Relaxed structures from a DFT study of interstitial H at the I3 (T2) stacking fault on (0001) in Si (P63/mmc)

They can include metastable forms and reference structures, such as a clean host or a free molecule. Learned potentials proposed many of the starting structures, and made any amorphous part.

A guest at one site (HSi240, charge +1), relaxed in r2SCAN:
241
Lattice="11.4965 -6.6375 0 0 13.275 0 0 0 31.66" pbc="T T T"
Si 5.749 -3.316 0.021
Si 9.581 -3.316 0.022
Si 0.001 0.003 0.022
Si 3.832 0.002 0.022
Si 7.665 0.003 0.022
Si 1.917 3.321 0.022
Si 5.749 3.321 0.022
Si 9.581 3.322 0.022
Si 0.001 6.64 0.022
Si 3.833 6.64 0.022
Si 7.665 6.64 0.022
Si 1.917 9.959 0.022
Si 5.752 -3.318 2.391
Si 9.583 -3.318 2.392
Si 0.003 0.001 2.392
Si 3.835 0.001 2.392
Si 7.668 0.001 2.391
Si 1.919 3.32 2.392
Si 5.751 3.32 2.392
Si 9.583 3.32 2.392
Si 0.003 6.639 2.392
Si 3.835 6.638 2.391
Si 7.667 6.639 2.392
Si 1.919 9.958 2.392
Si 7.668 -4.424 3.189
Si 1.919 -1.105 3.19
Si 5.752 -1.105 3.188
Si 9.584 -1.105 3.189
Si 0.003 2.214 3.19
Si 3.836 2.214 3.189
Si 7.668 2.214 3.189
Si 1.919 5.532 3.189
Si 5.752 5.533 3.189
Si 9.584 5.533 3.19
Si 0.003 8.851 3.189
Si 3.836 8.851 3.188
Si 7.67 -4.425 5.56
Si 1.922 -1.106 5.561
Si 5.755 -1.106 5.558
Si 9.586 -1.106 5.559
Si 0.005 2.213 5.56
Si 3.838 2.214 5.558
Si 7.67 2.213 5.56
Si 1.921 5.531 5.56
Si 5.754 5.531 5.559
Si 9.586 5.531 5.56
Si 0.004 8.849 5.558
Si 3.838 8.849 5.558
Si 5.754 -3.319 6.355
Si 9.586 -3.319 6.357
Si 0.005 0 6.358
Si 3.84 0.001 6.353
Si 7.67 0 6.357
Si 1.921 3.318 6.358
Si 5.754 3.319 6.357
Si 9.586 3.319 6.358
Si 0.005 6.637 6.357
Si 3.838 6.637 6.357
Si 7.67 6.637 6.357
Si 1.922 9.954 6.353
Si 5.755 -3.32 8.725
Si 9.587 -3.319 8.728
Si 0.008 -0.002 8.73
Si 3.847 0.001 8.722
Si 7.673 -0.001 8.726
Si 1.924 3.318 8.728
Si 5.756 3.318 8.727
Si 9.587 3.316 8.728
Si 0.007 6.636 8.727
Si 3.84 6.635 8.726
Si 7.67 6.637 8.728
Si 1.925 9.947 8.722
Si 7.671 -4.425 9.523
Si 1.933 -1.113 9.505
Si 5.759 -1.108 9.524
Si 9.588 -1.107 9.525
Si 0.007 2.213 9.525
Si 3.841 2.212 9.526
Si 7.671 2.211 9.525
Si 1.924 5.531 9.525
Si 5.755 5.529 9.525
Si 9.587 5.53 9.525
Si 0.007 8.848 9.526
Si 3.842 8.847 9.524
Si 7.663 -4.421 11.895
Si 1.957 -1.127 11.872
Si 5.763 -1.108 11.895
Si 9.591 -1.105 11.897
Si 0.014 2.225 11.9
Si 3.845 2.213 11.898
Si 7.67 2.208 11.896
Si 1.925 5.533 11.897
Si 5.755 5.526 11.897
Si 9.579 5.517 11.9
Si 0.009 8.843 11.898
Si 3.844 8.843 11.895
Si 0.027 -0.013 12.619
Si 5.75 -3.317 12.698
Si 9.58 -3.322 12.686
Si 3.852 0.001 12.691
Si 7.675 -0.002 12.697
Si 1.932 3.322 12.693
Si 5.759 3.317 12.699
Si 9.587 3.308 12.693
Si 0.009 6.633 12.699
Si 3.841 6.634 12.697
Si 7.669 6.644 12.686
Si 1.927 9.943 12.691
Si 0.34 -0.193 14.921
Si 9.565 -3.238 15.036
Si 3.887 -0.009 15.044
Si 7.674 0.021 15.048
Si 1.92 3.329 15.042
Si 9.576 3.316 15.042
Si 3.821 6.624 15.049
Si 7.589 6.615 15.036
Si 1.954 9.918 15.043
Si 5.75 -3.316 15.051
Si 5.753 3.322 15.052
Si 0.002 6.636 15.052
H 10.561 -6.094 15.51
Si 3.841 -2.215 15.859
Si 7.64 -2.178 15.865
Si 2.007 1.13 15.866
Si 5.773 1.119 15.861
Si 9.589 1.108 15.858
Si 0.009 4.428 15.87
Si 3.837 4.421 15.858
Si 7.669 4.42 15.87
Si 1.92 7.721 15.861
Si 5.709 7.752 15.864
Si 0.028 10.977 15.866
Si 9.258 -5.343 15.984
Si 3.831 -2.209 18.233
Si 7.653 -2.195 18.24
Si 11.494 -2.207 18.241
Si 1.919 1.11 18.236
Si 5.743 1.116 18.234
Si 9.575 1.109 18.232
Si 3.83 4.432 18.232
Si 7.661 4.429 18.241
Si 1.908 7.748 18.234
Si 5.73 7.75 18.24
Si 0 11.063 18.236
Si 9.535 -5.502 18.315
Si 11.488 -6.63 19.004
Si 5.743 -3.313 19.033
Si 3.832 0.001 19.031
Si 7.657 0.014 19.034
Si 11.49 0.007 19.032
Si 1.916 3.325 19.029
Si 5.742 3.326 19.032
Si 9.578 3.32 19.029
Si 3.819 6.642 19.034
Si 1.918 9.961 19.031
Si 9.569 -3.28 19.059
Si 7.628 6.633 19.059
Si 11.484 -6.628 21.368
Si 5.742 -3.312 21.386
Si 9.572 -3.302 21.405
Si 3.827 0.005 21.383
Si 7.657 0.009 21.386
Si 11.491 0.006 21.385
Si 1.913 3.323 21.382
Si 5.742 3.325 21.385
Si 9.577 3.324 21.382
Si 3.823 6.643 21.386
Si 7.648 6.64 21.405
Si 1.911 9.962 21.383
Si 7.656 -4.417 22.184
Si 11.492 -4.418 22.175
Si 1.907 -1.098 22.168
Si 5.743 -1.1 22.179
Si 9.574 -1.09 22.188
Si 3.828 2.217 22.177
Si 7.659 2.221 22.178
Si 11.493 2.218 22.177
Si 1.909 5.536 22.178
Si 5.733 5.533 22.188
Si 9.574 5.536 22.175
Si 3.827 8.856 22.179
Si 11.493 -4.421 24.548
Si 1.909 -1.099 24.543
Si 3.829 2.217 24.549
Si 7.661 2.219 24.55
Si 11.493 2.218 24.549
Si 1.911 5.535 24.55
Si 9.578 5.537 24.548
Si 7.659 -4.419 24.554
Si 5.744 -1.101 24.55
Si 9.576 -1.097 24.557
Si 5.741 5.535 24.557
Si 3.828 8.856 24.55
Si 11.492 -6.632 25.346
Si 5.743 -3.313 25.349
Si 9.577 -3.313 25.347
Si 3.826 0.004 25.344
Si 7.659 0.007 25.349
Si 11.494 0.006 25.349
Si 1.912 3.323 25.346
Si 5.744 3.322 25.349
Si 9.577 3.324 25.346
Si 3.825 6.643 25.349
Si 7.66 6.642 25.347
Si 1.912 9.963 25.344
Si 11.495 -6.634 27.716
Si 5.746 -3.315 27.718
Si 9.579 -3.315 27.717
Si 3.829 0.004 27.715
Si 7.662 0.005 27.719
Si 11.495 0.005 27.719
Si 1.914 3.322 27.717
Si 5.746 3.322 27.719
Si 9.579 3.323 27.717
Si 3.829 6.642 27.719
Si 7.663 6.641 27.717
Si 1.914 9.961 27.715
Si 7.663 -4.421 28.514
Si 11.495 -4.421 28.514
Si 1.914 -1.102 28.514
Si 5.746 -1.102 28.515
Si 9.579 -1.102 28.514
Si 3.83 2.216 28.514
Si 7.663 2.217 28.515
Si 1.914 5.535 28.515
Si 5.747 5.535 28.514
Si 9.579 5.535 28.514
Si -0.001 8.855 28.514
Si 3.83 8.855 28.515
Si 7.665 -4.422 30.884
Si 1.917 -1.103 30.884
Si 5.748 -1.103 30.885
Si 9.581 -1.104 30.884
Si 0.001 2.215 30.884
Si 3.833 2.215 30.885
Si 7.665 2.216 30.885
Si 1.917 5.534 30.885
Si 5.749 5.534 30.884
Si 9.581 5.534 30.884
Si 0.001 8.853 30.885
Si 3.832 8.853 30.885

A guest at one site (HSi240, charge +1), relaxed in r2SCAN:
241
Lattice="11.4965 -6.6375 0 0 13.275 0 0 0 31.66" pbc="T T T"
Si 5.75 -3.317 0.025
Si 9.582 -3.317 0.025
Si 0.002 0.002 0.024
Si 3.834 0.002 0.024
Si 7.666 0.002 0.025
Si 1.918 3.32 0.024
Si 5.75 3.32 0.025
Si 9.582 3.321 0.025
Si 0.002 6.639 0.025
Si 3.834 6.639 0.025
Si 7.666 6.639 0.025
Si 1.918 9.958 0.025
Si 5.75 -3.317 2.394
Si 9.582 -3.317 2.394
Si 0.002 0.002 2.394
Si 3.834 0.002 2.394
Si 7.666 0.002 2.394
Si 1.918 3.32 2.394
Si 5.75 3.32 2.394
Si 9.582 3.321 2.394
Si 0.002 6.639 2.394
Si 3.834 6.639 2.394
Si 7.666 6.639 2.394
Si 1.918 9.958 2.394
Si 7.666 -4.423 3.189
Si 1.918 -1.104 3.191
Si 5.75 -1.104 3.191
Si 9.582 -1.105 3.189
Si 0.002 2.214 3.191
Si 3.834 2.214 3.191
Si 7.666 2.214 3.189
Si 1.918 5.533 3.191
Si 5.75 5.533 3.189
Si 9.582 5.533 3.191
Si 0.002 8.852 3.189
Si 3.834 8.852 3.189
Si 7.666 -4.423 5.558
Si 1.918 -1.105 5.56
Si 5.751 -1.105 5.56
Si 9.582 -1.105 5.558
Si 0.002 2.215 5.56
Si 3.835 2.215 5.56
Si 7.666 2.214 5.558
Si 1.918 5.534 5.56
Si 5.75 5.533 5.558
Si 9.582 5.533 5.56
Si 0.002 8.852 5.558
Si 3.834 8.852 5.558
Si 5.75 -3.318 6.355
Si 9.581 -3.317 6.356
Si 0.002 0.002 6.356
Si 3.834 0.002 6.356
Si 7.667 0.002 6.355
Si 1.918 3.321 6.356
Si 5.751 3.321 6.356
Si 9.582 3.319 6.355
Si 0.001 6.64 6.355
Si 3.835 6.64 6.355
Si 7.665 6.64 6.355
Si 1.918 9.957 6.356
Si 5.751 -3.321 8.724
Si 9.58 -3.316 8.726
Si 0 0.001 8.725
Si 3.836 0.001 8.725
Si 7.67 0.003 8.724
Si 1.918 3.322 8.725
Si 5.752 3.322 8.726
Si 9.581 3.317 8.723
Si -0.001 6.642 8.724
Si 3.837 6.642 8.724
Si 7.663 6.64 8.723
Si 1.918 9.955 8.726
Si 7.666 -4.424 9.526
Si 1.918 -1.107 9.518
Si 5.756 -1.108 9.513
Si 9.583 -1.104 9.526
Si 0 2.215 9.518
Si 3.836 2.215 9.518
Si 7.666 2.214 9.526
Si 1.918 5.539 9.513
Si 5.75 5.534 9.526
Si 9.577 5.53 9.513
Si 0.001 8.852 9.526
Si 3.835 8.852 9.526
Si 7.665 -4.425 11.898
Si 11.491 -4.419 11.889
Si 5.767 -1.114 11.88
Si 9.583 -1.102 11.898
Si 3.841 2.218 11.889
Si 7.668 2.213 11.898
Si 5.75 5.535 11.898
Si 9.565 5.523 11.88
Si 1.918 5.553 11.88
Si 0 8.851 11.898
Si 3.836 8.851 11.898
Si 1.918 12.162 11.889
Si 3.849 -0.007 12.65
Si 1.918 3.338 12.65
Si 11.483 6.63 12.649
Si 5.75 -3.319 12.696
Si 9.578 -3.315 12.692
Si 7.667 0.003 12.696
Si 5.754 3.323 12.692
Si 9.582 3.319 12.696
Si 0 6.64 12.696
Si 3.835 6.64 12.696
Si 7.665 6.64 12.696
Si 1.918 9.954 12.692
Si 9.575 -3.313 15.044
Si 3.897 -0.034 15
Si 5.757 3.325 15.044
Si 1.918 3.394 15
Si 11.436 6.603 15
Si 1.918 9.95 15.044
Si 5.753 -3.319 15.05
Si 7.67 0.001 15.05
Si 9.58 3.319 15.05
Si 0.002 6.643 15.05
Si 3.835 6.643 15.05
Si 7.664 6.638 15.05
Si 1.918 1.108 15.447
Si 9.573 -5.519 15.851
Si 7.663 -2.209 15.852
Si 11.484 -2.207 15.851
Si 5.76 1.119 15.851
Si 9.582 1.108 15.852
Si 3.848 4.43 15.851
Si 7.67 4.429 15.852
Si 1.918 7.742 15.852
Si 5.75 7.746 15.852
Si 0.006 11.051 15.851
Si 3.83 11.05 15.851
H 1.916 1.107 17.039
Si 9.573 -5.519 18.227
Si 7.663 -2.209 18.226
Si 11.484 -2.207 18.227
Si 5.76 1.119 18.227
Si 9.582 1.108 18.226
Si 3.848 4.43 18.227
Si 7.67 4.429 18.226
Si 1.918 7.742 18.226
Si 5.75 7.746 18.226
Si 0.006 11.051 18.227
Si 3.83 11.05 18.227
Si 1.918 1.108 18.631
Si 5.753 -3.319 19.028
Si 9.575 -3.313 19.034
Si 7.67 0.001 19.028
Si 5.757 3.325 19.034
Si 9.58 3.319 19.028
Si 0.002 6.643 19.028
Si 3.835 6.643 19.028
Si 7.664 6.638 19.028
Si 1.918 9.95 19.034
Si 3.897 -0.034 19.078
Si 1.918 3.394 19.078
Si 11.436 6.603 19.079
Si 5.75 -3.319 21.382
Si 9.578 -3.315 21.386
Si 3.849 -0.007 21.429
Si 7.667 0.003 21.382
Si 1.918 3.338 21.429
Si 5.754 3.323 21.386
Si 9.582 3.319 21.382
Si 0 6.64 21.382
Si 3.835 6.64 21.382
Si 7.665 6.64 21.382
Si 11.483 6.631 21.429
Si 1.918 9.954 21.386
Si 7.665 -4.425 22.18
Si 11.491 -4.419 22.19
Si 5.767 -1.114 22.198
Si 9.583 -1.102 22.18
Si 3.841 2.218 22.19
Si 7.668 2.213 22.18
Si 5.75 5.535 22.18
Si 9.565 5.523 22.199
Si 1.918 5.553 22.199
Si 0 8.851 22.18
Si 3.836 8.851 22.18
Si 1.918 12.162 22.19
Si 7.666 -4.424 24.553
Si 1.918 -1.107 24.56
Si 5.756 -1.108 24.566
Si 9.583 -1.104 24.553
Si 0 2.215 24.56
Si 3.836 2.215 24.56
Si 7.666 2.214 24.553
Si 1.918 5.539 24.566
Si 5.75 5.534 24.553
Si 9.577 5.53 24.566
Si 0.001 8.852 24.553
Si 3.835 8.852 24.553
Si 5.751 -3.321 25.355
Si 9.58 -3.316 25.352
Si 0 0.001 25.353
Si 3.836 0.001 25.353
Si 7.67 0.003 25.355
Si 1.918 3.322 25.353
Si 5.752 3.322 25.352
Si 9.581 3.317 25.355
Si -0.001 6.642 25.355
Si 3.837 6.642 25.355
Si 7.663 6.64 25.355
Si 1.918 9.955 25.352
Si 5.75 -3.318 27.723
Si 9.581 -3.317 27.722
Si 0.001 0.002 27.722
Si 3.834 0.002 27.722
Si 7.667 0.002 27.723
Si 1.918 3.321 27.722
Si 5.751 3.321 27.722
Si 9.582 3.319 27.723
Si 0.001 6.64 27.723
Si 3.835 6.64 27.723
Si 7.665 6.64 27.723
Si 1.918 9.957 27.722
Si 7.666 -4.423 28.52
Si 1.918 -1.105 28.518
Si 5.751 -1.105 28.518
Si 9.582 -1.105 28.52
Si 0.001 2.215 28.518
Si 3.835 2.215 28.518
Si 7.666 2.214 28.52
Si 1.918 5.534 28.518
Si 5.75 5.533 28.52
Si 9.582 5.533 28.518
Si 0.002 8.852 28.52
Si 3.834 8.852 28.52
Si 7.666 -4.423 30.889
Si 1.918 -1.104 30.888
Si 5.75 -1.104 30.888
Si 9.582 -1.105 30.889
Si 0.002 2.214 30.888
Si 3.834 2.214 30.888
Si 7.666 2.214 30.889
Si 1.918 5.533 30.888
Si 5.75 5.533 30.889
Si 9.582 5.533 30.888
Si 0.002 8.852 30.889
Si 3.834 8.852 30.889

A guest at one site (HSi240, charge +1), relaxed in r2SCAN:
241
Lattice="11.4965 -6.6375 0 0 13.275 0 0 0 31.66" pbc="T T T"
Si 5.749 -3.32 0.029
Si 9.574 -3.314 0.042
Si 3.881 0.01 0.038
Si 7.669 -0.02 0.032
Si 11.495 0.004 0.029
Si 9.56 3.236 0.041
Si 5.746 3.319 0.029
Si 1.948 3.358 0.038
Si 3.816 6.654 0.032
Si 7.581 6.664 0.042
Si 1.916 9.951 0.042
Si 0.335 0.195 0.152
Si 5.755 -3.311 2.4
Si 9.585 -3.313 2.41
Si 3.854 0.006 2.409
Si 7.677 0.005 2.402
Si 1.931 3.337 2.409
Si 5.753 3.323 2.4
Si 9.583 3.318 2.407
Si 0.009 6.641 2.4
Si 3.842 6.648 2.402
Si 7.664 6.643 2.407
Si 1.922 9.959 2.41
Si 0.047 0.028 2.478
Si 7.668 -4.417 3.204
Si 1.955 -1.111 3.23
Si 5.766 -1.101 3.209
Si 9.591 -1.099 3.206
Si 3.841 2.219 3.208
Si 7.666 2.217 3.207
Si 0.014 2.251 3.23
Si 1.928 5.546 3.208
Si 5.752 5.532 3.207
Si 9.591 5.539 3.177
Si 0.007 8.851 3.204
Si 3.843 8.857 3.206
Si 7.671 -4.419 5.575
Si 1.934 -1.103 5.594
Si 5.76 -1.101 5.578
Si 9.589 -1.099 5.576
Si 0.01 2.229 5.594
Si 3.84 2.219 5.578
Si 7.671 2.219 5.576
Si 1.926 5.541 5.578
Si 5.755 5.536 5.576
Si 9.595 5.541 5.56
Si 0.007 8.856 5.575
Si 3.842 8.857 5.576
Si 5.756 -3.313 6.376
Si 9.584 -3.31 6.379
Si 0.011 0.008 6.372
Si 3.848 0.008 6.382
Si 7.674 0.007 6.376
Si 1.93 3.331 6.382
Si 5.756 3.325 6.376
Si 9.588 3.328 6.367
Si 0.008 6.644 6.376
Si 3.842 6.645 6.376
Si 7.675 6.642 6.367
Si 1.924 9.957 6.379
Si 5.755 -3.314 8.746
Si 9.585 -3.313 8.748
Si 0.006 0.005 8.744
Si 3.841 0.006 8.75
Si 7.671 0.006 8.746
Si 1.924 3.325 8.75
Si 5.754 3.324 8.745
Si 9.587 3.326 8.74
Si 0.006 6.643 8.746
Si 3.839 6.643 8.746
Si 7.673 6.641 8.74
Si 1.922 9.959 8.748
Si 7.67 -4.422 9.542
Si 1.922 -1.102 9.541
Si 5.756 -1.102 9.544
Si 9.587 -1.1 9.544
Si 0.006 2.218 9.541
Si 3.84 2.218 9.546
Si 7.672 2.219 9.54
Si 1.923 5.538 9.544
Si 5.756 5.537 9.54
Si 9.587 5.536 9.541
Si 0.004 8.855 9.542
Si 3.839 8.855 9.544
Si 7.668 -4.423 11.914
Si 1.919 -1.103 11.913
Si 5.753 -1.103 11.915
Si 9.584 -1.103 11.915
Si 0.004 2.216 11.913
Si 3.837 2.216 11.916
Si 7.669 2.217 11.913
Si 1.92 5.536 11.915
Si 5.753 5.535 11.913
Si 9.584 5.535 11.913
Si 0.003 8.854 11.914
Si 3.836 8.854 11.915
Si 5.752 -3.316 12.707
Si 9.583 -3.316 12.706
Si 0.003 0.003 12.706
Si 3.835 0.003 12.706
Si 7.668 0.004 12.707
Si 1.919 3.322 12.706
Si 5.752 3.323 12.707
Si 9.583 3.323 12.707
Si 0.003 6.641 12.707
Si 3.836 6.641 12.707
Si 7.668 6.64 12.707
Si 1.919 9.96 12.706
Si 5.75 -3.317 15.059
Si 9.582 -3.317 15.058
Si 0.001 0.002 15.058
Si 3.833 0.002 15.058
Si 7.666 0.003 15.059
Si 1.917 3.321 15.058
Si 5.75 3.321 15.059
Si 9.582 3.321 15.059
Si 0.001 6.64 15.059
Si 3.834 6.64 15.059
Si 7.666 6.64 15.059
Si 1.917 9.959 15.058
Si 9.582 -5.529 15.851
Si 3.833 -2.21 15.85
Si 7.666 -2.211 15.85
Si 1.917 1.108 15.851
Si 5.749 1.108 15.851
Si 9.581 1.109 15.851
Si 0.001 4.427 15.85
Si 3.833 4.427 15.851
Si 7.666 4.427 15.851
Si 1.917 7.746 15.85
Si 5.75 7.746 15.851
Si 0.001 11.065 15.851
Si 9.579 -5.531 18.224
Si 3.831 -2.212 18.223
Si 7.664 -2.213 18.224
Si 11.495 -2.212 18.223
Si 1.914 1.107 18.224
Si 5.746 1.106 18.224
Si 9.579 1.107 18.224
Si 3.83 4.425 18.224
Si 7.663 4.426 18.224
Si 11.495 4.426 18.224
Si 1.914 7.745 18.224
Si 5.747 7.744 18.224
Si 11.495 -6.637 19.017
Si 5.747 -3.318 19.015
Si 9.58 -3.318 19.017
Si 3.83 0 19.017
Si 7.663 0 19.015
Si 11.495 0 19.015
Si 1.914 3.319 19.017
Si 5.746 3.319 19.014
Si 9.579 3.32 19.017
Si 3.83 6.638 19.015
Si 7.663 6.638 19.017
Si 1.915 9.958 19.017
Si 9.578 -3.32 21.369
Si 3.827 -0.001 21.37
Si 7.66 -0.003 21.366
Si 11.493 -0.002 21.367
Si 1.911 3.317 21.37
Si 5.743 3.317 21.365
Si 9.577 3.318 21.369
Si 3.826 6.637 21.366
Si 7.66 6.637 21.369
Si 11.492 6.637 21.369
Si 1.913 9.957 21.369
Si 5.743 9.956 21.367
Si 7.66 -4.424 22.158
Si 11.492 -4.428 22.167
Si 5.743 -1.107 22.16
Si 9.577 -1.107 22.16
Si 3.828 2.212 22.161
Si 7.659 2.21 22.156
Si 11.495 2.211 22.158
Si 1.911 5.53 22.16
Si 5.742 5.53 22.156
Si 9.577 5.531 22.162
Si 3.828 8.849 22.16
Si 1.91 12.169 22.167
Si 7.659 -4.421 24.529
Si 11.491 -4.43 24.541
Si 5.741 -1.11 24.532
Si 9.575 -1.108 24.532
Si 3.827 2.211 24.532
Si 7.653 2.205 24.526
Si 1.908 5.529 24.532
Si 5.735 5.528 24.526
Si 9.571 5.528 24.536
Si -0.001 8.845 24.529
Si 3.827 8.849 24.532
Si 1.908 12.169 24.541
Si 9.576 -3.32 25.332
Si 3.827 -0.001 25.331
Si 7.657 -0.006 25.329
Si 11.49 -0.003 25.331
Si 1.912 3.317 25.331
Si 5.742 3.317 25.329
Si 9.572 3.307 25.313
Si 3.822 6.636 25.329
Si 7.648 6.639 25.313
Si 11.485 6.632 25.347
Si 1.911 9.955 25.332
Si 5.741 9.954 25.331
Si 9.575 -3.316 27.703
Si 3.831 0.003 27.701
Si 7.655 -0.011 27.699
Si 11.489 -0.004 27.701
Si 1.917 3.318 27.701
Si 5.741 3.316 27.699
Si 9.568 3.285 27.677
Si 3.817 6.637 27.699
Si 7.627 6.646 27.677
Si 11.488 6.634 27.73
Si 1.915 9.953 27.703
Si 5.74 9.953 27.701
Si 9.536 5.507 28.429
Si 1.919 -1.107 28.5
Si 5.741 -1.112 28.505
Si 9.574 -1.106 28.507
Si -0.001 2.217 28.5
Si 3.83 2.212 28.507
Si 7.651 2.199 28.498
Si 11.494 2.21 28.498
Si 1.906 5.53 28.505
Si 5.728 5.529 28.498
Si 3.828 8.846 28.507
Si 7.66 8.851 28.498
Si 9.248 5.341 30.755
Si 7.667 -4.415 30.866
Si 2.002 -1.128 30.866
Si 5.768 -1.118 30.875
Si 9.585 -1.106 30.878
Si 3.836 2.216 30.878
Si 7.635 2.178 30.869
Si 0.023 2.3 30.866
Si 5.702 5.525 30.869
Si 1.915 5.556 30.875
Si 0.008 8.85 30.866
Si 3.833 8.856 30.878
H 10.541 6.087 31.281
